Relaxed structures from a DFT study of a C vacancy near the interface of SiO2 on 4H-SiC(11-20)

They can include metastable forms and reference structures, such as a clean host or a free molecule. Learned potentials proposed many of the starting structures, and made any amorphous part.

A periodic cell (C79H4O57Si106, charge +3, net moment 1 μB), relaxed in r2SCAN:
246
Lattice="10.6618 0 0 0 10.0772 0 0.455 0.5969 26.1351" pbc="T T T"
C 8.101 2.162 0.503
Si 2.816 0.174 0.607
Si 8.062 0.312 0.626
C 2.82 2.085 0.57
Si 6.338 7.626 0.64
C 6.413 9.522 0.642
Si 1.016 2.63 0.727
Si 6.311 2.762 0.745
Si 4.566 5.2 0.703
C 4.555 7.089 0.653
C 10.061 7.24 0.743
C 1.07 9.503 0.715
C 0.934 4.533 0.766
C 6.343 4.629 0.794
Si 9.925 5.336 0.764
Si 1.199 7.66 0.889
Si 9.018 2.744 2.121
Si 0.161 0.187 2.196
Si 5.436 0.171 2.16
C 0.102 2.049 2.242
C 5.459 2.052 2.235
Si 3.687 2.679 2.169
C 3.688 4.559 2.228
C 7.277 7.139 2.212
Si 9.069 7.611 2.246
Si 3.729 7.717 2.244
C 3.673 9.623 2.186
C 9.029 4.628 2.257
Si 1.917 5.161 2.278
Si 7.247 5.221 2.295
C 1.992 7.034 2.371
Si 2.802 0.179 3.733
C 2.79 2.065 3.725
C 8.139 2.084 3.695
C 1.002 9.606 3.74
C 6.367 9.613 3.698
Si 8.089 0.225 3.821
Si 1.012 2.68 3.793
Si 6.337 2.69 3.766
C 1.018 4.561 3.806
C 6.355 4.579 3.799
Si 4.575 5.202 3.775
Si 9.916 5.191 3.808
C 4.618 7.104 3.767
C 9.926 7.114 3.793
Si 1.053 7.713 3.823
Si 6.378 7.728 3.775
Si 0.14 0.177 5.309
Si 5.459 0.179 5.293
C 0.13 2.06 5.317
C 5.465 2.066 5.3
Si 3.681 2.689 5.288
Si 9.027 2.696 5.3
C 3.689 4.577 5.308
C 9.018 4.58 5.323
Si 1.916 5.203 5.339
Si 7.24 5.207 5.336
C 1.924 7.101 5.343
C 7.254 7.106 5.306
Si 3.703 7.724 5.309
Si 9.019 7.724 5.33
C 3.685 9.615 5.275
C 9.023 9.618 5.273
Si 2.8 0.173 6.838
Si 8.119 0.181 6.847
C 2.797 2.066 6.826
C 8.126 2.069 6.827
C 4.584 7.105 6.838
C 9.915 7.108 6.85
Si 6.356 7.728 6.85
C 1.022 9.618 6.838
C 6.35 9.618 6.822
Si 1.022 2.691 6.866
Si 6.348 2.693 6.853
C 1.024 4.578 6.866
C 6.353 4.579 6.86
Si 4.577 5.209 6.855
Si 9.913 5.21 6.867
Si 1.032 7.729 6.872
C 5.459 2.066 8.386
C 10.789 2.069 8.4
Si 3.68 2.691 8.375
Si 9.016 2.695 8.387
C 3.69 4.579 8.388
C 9.021 4.581 8.39
Si 1.916 5.212 8.408
Si 7.246 5.212 8.398
C 1.919 7.108 8.398
C 7.249 7.107 8.379
Si 3.694 7.728 8.381
Si 9.024 7.73 8.393
C 3.684 9.617 8.373
C 9.016 9.621 8.369
Si 5.458 10.249 8.382
Si 10.793 10.254 8.391
C 2.785 2.063 9.9
C 8.119 2.068 9.923
Si 6.346 2.693 9.931
C 1.028 4.582 9.944
C 6.358 4.579 9.934
Si 4.583 5.211 9.928
Si 9.917 5.214 9.928
C 4.59 7.103 9.904
C 9.921 7.109 9.922
Si 1.031 7.735 9.937
Si 6.365 7.729 9.921
C 1.013 9.627 9.929
C 6.347 9.62 9.918
Si 2.79 10.247 9.919
Si 8.123 10.251 9.92
Si 1.011 2.697 9.951
Si 3.663 2.691 11.427
C 7.28 7.105 11.448
Si 3.702 7.719 11.436
C 5.437 2.066 11.477
C 10.771 2.086 11.515
Si 9 2.699 11.464
C 3.695 4.57 11.464
C 9.033 4.583 11.462
Si 1.927 5.219 11.482
Si 7.26 5.211 11.464
C 1.929 7.111 11.465
Si 9.053 7.738 11.467
C 3.679 9.609 11.46
C 9.009 9.626 11.453
Si 5.443 10.248 11.46
Si 10.784 10.263 11.479
C 2.738 2.044 12.914
C 4.65 7.048 12.912
C 8.071 2.046 13.01
Si 6.331 2.7 12.996
C 6.372 4.567 13.028
Si 4.596 5.17 13.005
Si 9.95 5.239 12.983
C 9.955 7.121 13.011
Si 6.391 7.732 12.966
Si 1.073 7.755 13.019
C 1.001 9.63 13.015
C 6.312 9.627 12.993
Si 2.765 10.243 12.992
Si 8.093 10.225 12.995
Si 1.008 2.739 13.068
C 1.083 4.633 13.057
Si 3.53 2.628 14.434
Si 3.873 7.677 14.425
Si 8.974 2.739 14.458
C 9.041 4.615 14.489
Si 7.298 5.294 14.509
C 2.085 7.232 14.543
C 7.263 7.151 14.517
Si 9.025 7.704 14.546
C 3.717 9.553 14.512
C 8.99 9.56 14.477
Si 10.699 10.227 14.523
C 5.356 2.021 14.632
C 10.721 2.044 14.589
C 3.726 4.507 14.598
Si 1.985 5.344 14.61
Si 5.499 10.19 14.599
H 8.504 9.944 15.383
H 2.877 2.087 15.643
O 0.966 5.074 15.839
O 4.765 7.252 15.756
O 3.071 9.5 15.808
O 5.501 2.677 15.853
O 6.44 4.964 15.867
Si 10.017 5.319 15.94
O 9.708 6.93 15.866
O 6.217 9.443 15.861
O 0.571 9.489 15.876
O 8.45 2.34 15.973
O 0.338 2.447 15.988
Si 4.968 4.316 16.005
Si 6.311 7.794 16.006
Si 1.781 8.423 15.987
Si 9.686 2.802 16.959
O 9.601 4.422 17.233
O 4.339 4.581 17.439
O 1.669 7.616 17.361
O 6.95 7.447 17.451
O 9.694 2.043 18.345
Si 7.168 8.11 18.935
Si 4.549 4.255 19.011
Si 1.732 7.78 18.97
O 8.613 8.856 18.974
O 5.855 9.044 19.133
O 3.317 7.992 19.235
O 4.047 2.764 19.279
O 6.116 4.341 19.366
O 0.638 8.912 19.37
O 3.68 10.394 19.628
O 1.384 6.457 19.844
Si 9.311 2.097 19.912
O 3.718 5.271 19.917
Si 4.41 9 19.855
Si 9.836 9.2 20.003
O 7.758 2.443 20.132
Si 3.298 1.723 20.231
O 1.715 2.015 20.224
O 7.195 7.086 20.179
O 9.677 0.648 20.481
Si 6.883 3.691 20.638
O 10.154 3.196 20.738
Si 2.444 5.692 20.811
Si 0.983 2.977 21.294
O 7.749 4.849 21.345
O 1.719 4.403 21.446
O 9.711 8.389 21.395
O 4.626 8.63 21.416
Si 7.173 6.329 21.603
O 5.822 3.225 21.749
O 3.706 1.772 21.798
O 3.014 6.608 22.03
O 5.656 6.322 22.186
Si 4.416 7.348 22.373
Si 4.989 2.205 22.646
O 1.005 2.277 22.776
O 8.096 6.988 22.77
Si 8.983 8.332 22.816
O 5.884 0.915 23.007
O 8.012 9.57 23.2
Si 7.199 0.689 23.885
O 8.111 2.034 23.899
O 4.426 7.885 23.907
O 4.545 2.896 24.034
O 10.064 3.815 24.033
O 10.129 8.264 23.977
Si 0.867 3.129 24.129
O 2.223 4.022 24.342
O 7.592 4.58 24.414
Si 8.658 3.339 24.673
Si 3.644 3.673 25.096
Si 3.968 8.346 25.359
Si 10.341 8.97 25.387
O 6.574 10.599 25.428
O 4.319 5.099 25.526
Si 7.771 5.822 25.468
O 7.462 7.45 25.456
O 1.014 9.938 25.491
O 3.89 9.99 25.486
O 0.745 2.445 25.611
O 9.235 10.136 25.617
H 6.015 2.933 25.705
O 9.38 5.685 25.663
O 2.481 7.735 25.706
H 1.916 5.515 26.025

A periodic cell (C79H4O57Si106, charge +3, net moment 1 μB), relaxed in r2SCAN:
246
Lattice="10.6618 0 0 0 10.0772 0 0.455 0.5969 26.1351" pbc="T T T"
Si 7.798 0.425 0.214
C 8.066 2.212 0.435
Si 2.818 0.166 0.631
C 2.807 2.077 0.577
Si 0.995 2.609 0.734
Si 6.287 2.809 0.738
Si 4.55 5.201 0.716
C 4.546 7.081 0.668
Si 6.327 7.6 0.66
C 1.084 9.491 0.737
C 0.918 4.519 0.776
C 6.333 4.662 0.798
Si 9.913 5.347 0.783
C 10.061 7.243 0.76
C 6.411 9.471 0.766
Si 1.201 7.649 0.904
Si 9.004 2.715 2.102
Si 0.134 0.128 2.235
Si 5.421 0.177 2.208
C 0.08 2.008 2.238
C 5.459 2.053 2.228
Si 3.676 2.67 2.178
C 3.681 4.547 2.236
C 7.29 7.148 2.223
C 3.671 9.615 2.211
C 9.021 4.606 2.257
Si 1.907 5.145 2.287
Si 7.255 5.231 2.305
Si 3.724 7.707 2.265
Si 9.086 7.729 2.279
C 1.991 7.017 2.385
C 2.784 2.048 3.731
C 8.14 2.047 3.678
C 6.378 9.601 3.714
Si 2.798 0.162 3.757
Si 8.132 0.17 3.812
Si 0.999 2.656 3.792
Si 6.345 2.672 3.768
C 1.011 4.539 3.81
C 6.357 4.565 3.8
Si 4.575 5.186 3.784
Si 9.909 5.18 3.808
C 4.619 7.088 3.779
C 9.928 7.094 3.804
Si 1.052 7.693 3.842
Si 6.379 7.716 3.784
C 1.017 9.584 3.767
Si 0.143 0.153 5.327
Si 5.468 0.164 5.306
C 0.129 2.038 5.323
C 5.466 2.051 5.302
Si 3.68 2.673 5.294
Si 9.026 2.672 5.294
C 3.689 4.56 5.315
C 9.016 4.558 5.325
Si 1.914 5.182 5.345
Si 7.242 5.191 5.341
C 7.257 7.09 5.314
Si 3.705 7.707 5.322
Si 9.027 7.704 5.342
C 3.693 9.6 5.29
C 9.027 9.598 5.303
C 1.928 7.08 5.356
C 2.798 2.048 6.832
C 8.126 2.05 6.829
C 4.587 7.087 6.849
C 6.354 9.601 6.835
Si 2.804 10.232 6.85
Si 8.125 0.161 6.858
Si 1.021 2.672 6.871
Si 6.349 2.677 6.856
C 1.024 4.558 6.873
C 6.353 4.562 6.866
Si 4.578 5.192 6.862
Si 9.913 5.189 6.871
C 9.918 7.086 6.863
Si 1.034 7.709 6.883
Si 6.359 7.711 6.858
C 1.027 9.598 6.854
C 5.46 2.05 8.392
C 10.789 2.051 8.407
Si 3.681 2.674 8.381
Si 9.016 2.677 8.389
C 3.691 4.561 8.395
C 9.021 4.563 8.396
Si 1.916 5.194 8.414
Si 7.247 5.196 8.403
C 1.921 7.089 8.409
C 7.252 7.09 8.388
Si 3.696 7.711 8.39
Si 9.026 7.713 8.402
C 3.688 9.6 8.385
C 9.018 9.604 8.383
Si 5.461 10.232 8.391
Si 10.795 10.236 8.402
C 2.785 2.047 9.908
C 8.12 2.052 9.928
Si 6.347 2.678 9.935
C 6.359 4.563 9.941
Si 4.584 5.195 9.934
Si 9.917 5.197 9.933
C 4.592 7.087 9.913
C 9.923 7.092 9.931
Si 1.033 7.718 9.945
Si 6.367 7.714 9.928
C 1.015 9.61 9.941
C 6.349 9.604 9.928
Si 2.792 10.231 9.928
Si 8.125 10.234 9.929
Si 1.011 2.68 9.957
C 1.029 4.565 9.951
Si 3.663 2.676 11.433
Si 3.703 7.704 11.443
C 5.437 2.051 11.484
C 10.771 2.071 11.524
Si 9 2.684 11.468
C 3.696 4.555 11.471
C 9.034 4.567 11.468
Si 1.927 5.204 11.488
Si 7.261 5.196 11.47
C 1.93 7.096 11.474
C 7.282 7.09 11.456
Si 9.054 7.723 11.475
C 3.68 9.594 11.469
C 9.01 9.611 11.464
Si 5.444 10.234 11.467
Si 10.785 10.248 11.488
C 2.738 2.03 12.921
C 4.651 7.034 12.92
C 8.071 2.031 13.015
Si 6.331 2.686 13.002
C 6.372 4.553 13.034
Si 4.597 5.156 13.01
Si 9.951 5.225 12.987
C 9.956 7.107 13.02
Si 1.075 7.741 13.025
Si 6.393 7.719 12.972
C 1.002 9.616 13.025
C 6.313 9.613 13.001
Si 2.766 10.229 12.999
Si 8.094 10.21 13.003
Si 1.008 2.725 13.076
C 1.084 4.618 13.064
Si 3.53 2.616 14.44
Si 3.875 7.664 14.431
Si 8.972 2.726 14.46
C 9.042 4.602 14.494
Si 7.299 5.282 14.513
C 7.264 7.138 14.524
C 2.086 7.218 14.55
C 3.719 9.54 14.518
C 8.991 9.547 14.486
Si 10.699 10.213 14.531
C 5.354 2.01 14.639
C 10.718 2.03 14.6
C 3.726 4.495 14.603
Si 1.985 5.331 14.615
Si 9.027 7.69 14.552
Si 5.5 10.179 14.604
H 8.504 9.929 15.392
H 2.876 2.078 15.65
O 0.966 5.058 15.846
O 4.767 7.241 15.764
O 3.071 9.489 15.814
O 5.498 2.668 15.862
O 6.443 4.953 15.873
Si 10.017 5.306 15.944
O 9.709 6.917 15.873
O 6.218 9.434 15.868
O 0.571 9.475 15.885
O 8.438 2.33 15.973
O 0.327 2.43 16.003
Si 4.969 4.307 16.006
Si 6.312 7.785 16.01
Si 1.783 8.411 15.989
Si 9.669 2.792 16.963
O 9.596 4.411 17.238
O 4.34 4.589 17.439
O 1.674 7.604 17.365
O 6.951 7.448 17.459
O 9.645 2.036 18.352
Si 7.175 8.12 18.935
Si 4.548 4.276 19.01
Si 1.74 7.798 18.968
O 8.622 8.864 18.977
O 5.866 9.059 19.142
O 3.324 8.018 19.23
O 4.025 2.795 19.288
O 6.118 4.346 19.366
O 0.65 8.942 19.352
O 3.699 10.418 19.633
Si 9.291 2.103 19.924
O 3.729 5.307 19.913
O 1.389 6.487 19.859
Si 4.418 9.017 19.858
Si 9.851 9.213 19.995
Si 3.28 1.74 20.225
O 1.694 2.014 20.215
O 7.74 2.443 20.187
O 7.2 7.097 20.179
O 9.668 0.655 20.494
O 10.145 3.212 20.727
Si 6.873 3.714 20.651
Si 2.452 5.71 20.812
Si 0.974 2.99 21.282
O 1.728 4.408 21.424
O 7.745 4.868 21.357
O 9.759 8.389 21.385
O 4.622 8.646 21.421
Si 7.175 6.353 21.608
O 3.675 1.801 21.797
O 5.789 3.276 21.758
O 3.02 6.614 22.041
O 5.662 6.347 22.196
Si 4.416 7.364 22.384
Si 4.954 2.244 22.636
O 0.986 2.299 22.768
O 8.101 7.03 22.762
Si 9.023 8.347 22.799
O 5.877 0.943 22.944
O 8.058 9.622 23.128
Si 7.248 0.773 23.717
O 8.144 2.122 23.797
O 4.431 7.906 23.916
O 10.083 3.885 24.01
O 10.134 8.283 23.985
O 4.538 2.877 24.051
Si 0.868 3.157 24.121
O 2.234 4.029 24.333
O 7.576 4.65 24.377
Si 8.662 3.434 24.628
Si 3.637 3.669 25.112
O 6.819 0.729 25.4
O 7.453 7.481 25.45
Si 3.972 8.347 25.377
Si 10.361 8.972 25.408
O 4.313 5.098 25.533
Si 7.758 5.856 25.474
O 1.038 9.934 25.505
O 3.942 9.996 25.516
O 0.726 2.46 25.592
O 9.283 10.153 25.626
H 5.967 3.003 25.706
O 9.363 5.696 25.676
O 2.487 7.736 25.713
H 1.903 5.497 26.034

A periodic cell (C79H4O57Si106, charge +4), relaxed in r2SCAN:
246
Lattice="10.6618 0 0 0 10.0772 0 0.455 0.5969 26.1351" pbc="T T T"
Si 7.797 0.427 0.214
C 8.063 2.214 0.435
Si 2.815 0.17 0.628
C 2.804 2.08 0.576
Si 0.993 2.613 0.731
Si 6.284 2.812 0.735
Si 4.546 5.204 0.713
C 4.542 7.084 0.669
Si 6.322 7.603 0.656
C 1.079 9.494 0.737
C 0.915 4.522 0.775
C 6.329 4.664 0.796
Si 9.91 5.35 0.779
C 10.056 7.247 0.762
C 6.405 9.474 0.758
Si 1.197 7.651 0.902
Si 9.001 2.718 2.097
Si 0.135 0.135 2.233
Si 5.419 0.178 2.203
C 0.078 2.013 2.238
C 5.457 2.055 2.227
Si 3.674 2.672 2.173
C 3.677 4.549 2.236
C 7.285 7.15 2.223
C 3.668 9.618 2.211
C 9.017 4.609 2.257
Si 1.904 5.148 2.283
Si 7.252 5.233 2.3
Si 3.721 7.71 2.261
Si 9.079 7.726 2.277
C 1.988 7.02 2.385
C 8.139 2.048 3.677
C 2.781 2.051 3.732
C 6.376 9.603 3.714
Si 2.796 0.164 3.753
Si 8.135 0.168 3.799
Si 0.997 2.659 3.788
Si 6.344 2.673 3.763
C 1.008 4.541 3.811
C 6.354 4.566 3.8
Si 4.572 5.189 3.779
Si 9.906 5.183 3.803
C 4.616 7.09 3.78
C 9.924 7.096 3.805
Si 1.048 7.696 3.838
Si 6.375 7.719 3.78
C 1.014 9.587 3.767
Si 0.14 0.154 5.323
Si 5.467 0.165 5.3
C 0.126 2.039 5.323
C 5.463 2.052 5.301
Si 3.677 2.675 5.288
Si 9.023 2.673 5.286
C 3.685 4.561 5.316
C 9.012 4.559 5.326
Si 1.911 5.185 5.338
Si 7.239 5.194 5.335
C 7.254 7.091 5.315
Si 3.702 7.71 5.317
Si 9.023 7.707 5.338
C 3.691 9.602 5.291
C 9.024 9.6 5.304
C 1.925 7.082 5.357
Si 2.802 0.156 6.844
C 2.795 2.049 6.833
C 8.123 2.051 6.829
Si 6.348 2.678 6.848
C 6.352 9.603 6.836
Si 8.123 0.162 6.851
Si 1.019 2.674 6.863
C 1.021 4.559 6.874
C 6.35 4.563 6.867
Si 4.575 5.195 6.855
Si 9.91 5.192 6.863
C 4.585 7.089 6.85
C 9.915 7.088 6.864
Si 1.032 7.711 6.879
Si 6.357 7.713 6.853
C 1.025 9.6 6.856
C 5.456 2.049 8.392
C 10.786 2.052 8.407
Si 3.678 2.676 8.372
Si 9.014 2.679 8.38
C 3.688 4.563 8.396
C 9.018 4.564 8.399
Si 1.914 5.197 8.407
Si 7.246 5.2 8.394
C 1.92 7.091 8.41
C 7.25 7.091 8.389
Si 3.694 7.713 8.386
Si 9.026 7.715 8.398
C 3.686 9.601 8.386
C 9.016 9.605 8.384
Si 5.459 10.232 8.386
Si 10.793 10.237 8.397
C 2.782 2.047 9.907
C 8.117 2.052 9.929
Si 1.008 2.684 9.947
Si 6.348 2.682 9.92
C 6.357 4.563 9.943
Si 4.582 5.199 9.926
Si 9.918 5.201 9.926
C 4.592 7.088 9.915
C 9.923 7.093 9.932
Si 1.033 7.72 9.942
Si 6.367 7.714 9.924
C 1.015 9.612 9.941
C 6.349 9.604 9.929
Si 2.791 10.231 9.925
Si 8.125 10.233 9.925
C 1.028 4.566 9.953
Si 3.658 2.68 11.422
Si 3.704 7.704 11.443
C 5.432 2.048 11.485
C 10.768 2.071 11.525
Si 9.001 2.688 11.457
C 3.696 4.556 11.472
C 9.035 4.568 11.471
Si 1.928 5.207 11.483
Si 7.266 5.2 11.459
C 1.933 7.097 11.476
C 7.284 7.09 11.457
Si 9.058 7.723 11.473
C 3.682 9.594 11.473
C 9.011 9.611 11.464
Si 5.446 10.229 11.465
Si 10.785 10.249 11.485
C 2.736 2.031 12.92
C 4.654 7.037 12.926
C 8.07 2.026 13.025
Si 6.344 2.694 12.964
C 6.373 4.548 13.036
Si 4.6 5.156 13.008
Si 9.955 5.229 12.989
C 9.96 7.11 13.022
Si 1.079 7.743 13.024
Si 6.402 7.713 12.975
C 1.004 9.618 13.025
C 6.318 9.61 13.002
Si 2.767 10.232 12.995
Si 8.103 10.206 13.004
Si 1.003 2.731 13.067
C 1.087 4.621 13.065
Si 3.517 2.625 14.434
Si 3.891 7.651 14.446
Si 8.974 2.732 14.469
C 9.05 4.605 14.497
Si 7.309 5.277 14.516
C 7.269 7.134 14.53
C 8.994 9.548 14.491
C 3.714 9.556 14.536
Si 10.707 10.214 14.532
C 10.723 2.032 14.601
C 3.732 4.494 14.605
Si 1.991 5.333 14.615
C 2.096 7.232 14.554
Si 9.035 7.689 14.557
Si 5.533 10.16 14.613
C 5.332 1.988 14.691
H 8.514 9.934 15.399
H 2.875 2.078 15.651
O 0.976 5.068 15.847
O 4.775 7.239 15.777
O 3.079 9.504 15.81
O 5.52 2.654 15.864
O 6.447 4.932 15.867
O 9.72 6.92 15.875
O 6.234 9.42 15.878
O 0.58 9.488 15.889
O 8.449 2.33 15.978
O 0.334 2.435 15.991
Si 4.967 4.31 16.02
Si 10.025 5.309 15.953
Si 6.328 7.771 16.03
Si 1.782 8.418 16.006
Si 9.679 2.79 16.974
O 9.607 4.41 17.24
O 4.336 4.585 17.443
O 1.681 7.606 17.37
O 6.968 7.423 17.466
O 9.669 2.027 18.353
Si 7.182 8.105 18.949
Si 4.543 4.281 19.026
Si 1.739 7.801 18.984
O 8.624 8.853 18.976
O 5.868 9.037 19.13
O 3.319 8.033 19.229
O 3.995 2.811 19.293
O 0.645 8.942 19.35
O 6.116 4.339 19.362
O 3.735 10.429 19.628
Si 9.297 2.098 19.928
O 3.736 5.334 19.91
O 1.389 6.487 19.865
Si 4.426 9.016 19.862
Si 9.847 9.207 20.003
Si 3.278 1.735 20.233
O 1.688 1.985 20.221
O 7.745 2.446 20.162
O 7.204 7.085 20.191
O 9.66 0.649 20.497
Si 6.875 3.706 20.648
O 10.15 3.208 20.725
Si 2.454 5.708 20.819
Si 0.978 2.977 21.284
O 1.745 4.391 21.41
O 7.744 4.856 21.36
O 9.755 8.38 21.387
O 4.629 8.637 21.421
Si 7.176 6.34 21.622
O 5.791 3.257 21.746
O 3.669 1.798 21.803
O 3.018 6.612 22.048
O 5.661 6.337 22.203
Si 4.417 7.359 22.389
Si 4.952 2.238 22.638
O 0.984 2.295 22.772
O 8.103 7.019 22.772
Si 9.02 8.341 22.805
O 5.869 0.935 22.951
O 8.052 9.614 23.131
Si 7.243 0.766 23.719
O 8.137 2.118 23.798
O 4.432 7.906 23.918
O 4.54 2.885 24.049
O 10.078 3.883 24.008
O 10.134 8.282 23.987
Si 0.863 3.155 24.122
O 2.229 4.028 24.333
O 7.571 4.649 24.376
Si 8.657 3.432 24.623
Si 3.635 3.672 25.108
O 6.814 0.73 25.406
O 7.45 7.483 25.449
Si 3.967 8.349 25.375
Si 10.358 8.975 25.407
O 4.307 5.101 25.533
Si 7.755 5.858 25.469
O 1.035 9.937 25.507
O 3.938 9.998 25.516
O 0.721 2.461 25.594
O 9.28 10.155 25.626
H 5.963 3.003 25.706
O 9.359 5.698 25.674
O 2.483 7.738 25.714
H 1.9 5.5 26.033

A periodic cell (C79H4O57Si106, charge -1, net moment 1 μB), relaxed in r2SCAN:
246
Lattice="10.6618 0 0 0 10.0772 0 0.455 0.5969 26.1351" pbc="T T T"
C 8.004 2.149 0.302
C 2.835 2.072 0.574
Si 2.851 0.15 0.653
Si 1.02 2.629 0.735
Si 6.283 2.767 0.737
Si 4.559 5.199 0.743
C 4.535 7.074 0.706
C 1.126 9.515 0.75
C 0.902 4.544 0.772
C 6.314 4.622 0.823
Si 9.88 5.395 0.841
C 9.994 7.313 0.83
Si 6.332 7.692 0.767
Si 1.159 7.678 0.919
C 6.517 9.448 1.054
Si 8.978 2.626 2.024
Si 0.143 0.135 2.217
C 0.108 2.021 2.216
Si 3.698 2.636 2.19
C 3.667 4.52 2.249
C 3.679 9.591 2.247
Si 5.49 0.1 2.284
C 5.462 2.011 2.255
C 9.001 4.542 2.264
Si 1.895 5.137 2.29
Si 7.237 5.177 2.337
C 7.236 7.031 2.3
Si 3.702 7.691 2.286
C 1.961 7.005 2.394
Si 8.942 7.868 2.392
C 8.14 1.921 3.628
C 2.777 2.015 3.743
Si 8.121 10.016 3.691
Si 2.791 0.121 3.773
Si 0.992 2.631 3.773
Si 6.354 2.589 3.772
C 0.998 4.513 3.818
C 6.34 4.489 3.833
Si 4.564 5.14 3.795
Si 9.882 5.147 3.801
C 4.58 7.036 3.814
C 9.899 7.051 3.828
Si 1.011 7.669 3.846
Si 6.341 7.675 3.821
C 1.017 9.559 3.787
C 6.3 9.547 3.877
Si 9 2.589 5.241
C 0.117 1.995 5.316
C 5.449 2 5.331
Si 3.67 2.629 5.297
C 3.668 4.517 5.333
C 8.996 4.492 5.326
Si 1.893 5.149 5.341
Si 7.225 5.14 5.347
Si 3.676 7.673 5.334
C 9.007 9.546 5.326
C 3.664 9.562 5.336
Si 0.113 10.181 5.316
C 1.901 7.044 5.372
C 7.236 7.035 5.356
Si 9.009 7.662 5.352
Si 5.445 10.185 5.365
C 2.776 2.007 6.847
C 8.109 2.003 6.824
Si 8.108 10.187 6.845
Si 0.998 2.628 6.857
Si 6.331 2.63 6.859
C 1.004 4.516 6.879
C 6.334 4.518 6.886
Si 9.888 5.136 6.86
Si 4.561 5.152 6.864
C 4.566 7.046 6.871
C 9.896 7.033 6.888
Si 1.006 7.67 6.885
Si 6.342 7.671 6.874
C 0.998 9.559 6.873
C 6.334 9.557 6.9
Si 2.774 10.189 6.859
C 5.44 2.013 8.411
C 10.768 2.013 8.412
Si 3.661 2.635 8.383
Si 8.992 2.633 8.375
C 3.67 4.524 8.406
C 9 4.52 8.402
Si 1.895 5.155 8.409
Si 7.226 5.155 8.408
C 7.232 7.048 8.414
C 1.9 7.051 8.421
Si 3.675 7.676 8.394
Si 9.005 7.674 8.406
C 3.664 9.564 8.406
C 8.994 9.564 8.4
Si 5.443 10.194 8.413
Si 10.768 10.196 8.401
C 2.766 2.013 9.92
C 8.099 2.018 9.929
Si 6.323 2.642 9.948
Si 4.564 5.159 9.936
Si 9.896 5.161 9.928
C 4.572 7.052 9.924
C 9.903 7.057 9.944
Si 1.012 7.684 9.946
Si 6.347 7.682 9.936
Si 2.77 10.197 9.933
Si 8.103 10.2 9.93
Si 0.992 2.643 9.955
C 1.008 4.531 9.956
C 6.34 4.53 9.953
C 0.992 9.576 9.952
C 6.326 9.571 9.955
Si 3.645 2.641 11.447
Si 3.685 7.675 11.446
C 5.422 2.029 11.5
C 10.751 2.041 11.526
Si 8.981 2.651 11.463
C 3.675 4.523 11.476
C 9.014 4.539 11.467
Si 1.909 5.17 11.488
Si 7.237 5.168 11.477
C 1.91 7.065 11.479
C 7.262 7.065 11.468
Si 9.032 7.696 11.474
C 3.657 9.565 11.477
C 8.987 9.583 11.474
Si 5.422 10.213 11.477
Si 10.762 10.218 11.488
C 2.712 2.002 12.933
C 4.631 7.003 12.921
C 8.059 2.015 13
C 6.358 4.54 13.036
Si 4.576 5.127 13.014
Si 9.93 5.199 12.978
C 9.936 7.081 13.021
Si 1.055 7.711 13.025
Si 6.365 7.708 12.972
C 0.978 9.588 13.03
C 6.286 9.599 13.011
Si 2.744 10.2 13.003
Si 8.064 10.195 13.001
Si 0.994 2.692 13.077
Si 6.307 2.658 13.051
C 1.06 4.589 13.065
Si 8.946 2.706 14.441
Si 3.843 7.654 14.416
Si 3.542 2.57 14.455
C 9.017 4.586 14.486
Si 7.267 5.276 14.509
C 7.244 7.137 14.523
C 2.058 7.179 14.548
Si 9.003 7.676 14.541
C 3.704 9.496 14.492
C 8.968 9.53 14.485
Si 10.675 10.189 14.529
C 5.33 2.019 14.584
C 10.688 2.008 14.605
C 3.701 4.473 14.597
Si 1.971 5.299 14.612
Si 5.427 10.203 14.592
H 8.476 9.905 15.391
H 2.84 2.064 15.65
O 0.939 5.026 15.842
O 4.747 7.249 15.757
O 3.039 9.462 15.816
O 5.436 2.678 15.9
O 6.42 4.983 15.875
Si 9.994 5.29 15.923
O 9.686 6.901 15.868
O 0.54 9.439 15.884
O 6.179 9.46 15.852
O 8.394 2.325 15.955
O 0.283 2.403 16.021
Si 4.963 4.276 15.994
Si 6.282 7.814 15.991
Si 1.769 8.386 15.967
Si 9.614 2.792 16.947
O 9.558 4.412 17.225
O 4.324 4.664 17.41
O 1.675 7.588 17.356
O 6.936 7.533 17.453
O 9.544 2.067 18.349
Si 1.763 7.883 18.939
Si 7.175 8.231 18.913
Si 4.572 4.368 18.972
O 8.637 8.954 18.957
O 5.873 9.18 19.139
O 3.346 8.127 19.188
O 4.065 2.88 19.262
O 6.155 4.466 19.288
O 0.677 9.054 19.256
O 3.693 10.514 19.645
Si 9.261 2.185 19.934
O 3.735 5.392 19.873
O 1.413 6.601 19.866
Si 4.425 9.12 19.863
Si 9.892 9.293 19.96
O 7.186 7.212 20.148
Si 3.301 1.853 20.218
O 1.714 2.122 20.194
O 7.725 2.578 20.237
O 9.685 0.734 20.468
Si 6.87 3.892 20.633
O 10.161 3.304 20.663
Si 2.475 5.795 20.798
Si 0.972 3.081 21.271
O 7.78 5.032 21.31
O 9.916 8.413 21.312
O 1.726 4.503 21.387
O 4.6 8.732 21.422
Si 7.201 6.511 21.604
O 5.674 3.619 21.677
O 3.699 1.95 21.776
O 3.048 6.682 22.023
O 5.69 6.473 22.18
O 6.135 1.234 22.41
Si 4.425 7.453 22.408
Si 5.037 2.413 22.532
O 0.96 2.398 22.744
O 8.115 7.252 22.7
Si 9.131 8.507 22.726
O 8.296 9.887 22.75
Si 7.474 1.078 23.299
O 8.378 2.436 23.38
O 4.405 7.939 23.936
O 4.641 2.875 24.016
O 10.153 8.372 23.972
Si 0.913 3.236 24.133
O 10.19 4.067 24.071
O 2.34 4.01 24.291
O 7.609 4.768 24.347
Si 8.714 3.537 24.563
O 6.923 0.935 24.777
Si 3.725 3.64 25.119
Si 3.975 8.358 25.432
O 4.339 5.098 25.535
Si 7.734 5.899 25.541
O 7.419 7.511 25.526
Si 10.281 9.038 25.453
O 0.994 9.958 25.541
O 3.962 10.001 25.516
O 9.177 10.172 25.547
O 0.775 2.492 25.566
O 9.34 5.75 25.727
O 2.47 7.759 25.73
H 5.881 2.975 25.758
H 1.889 5.543 26.04
Si 7.908 0.932 26.093
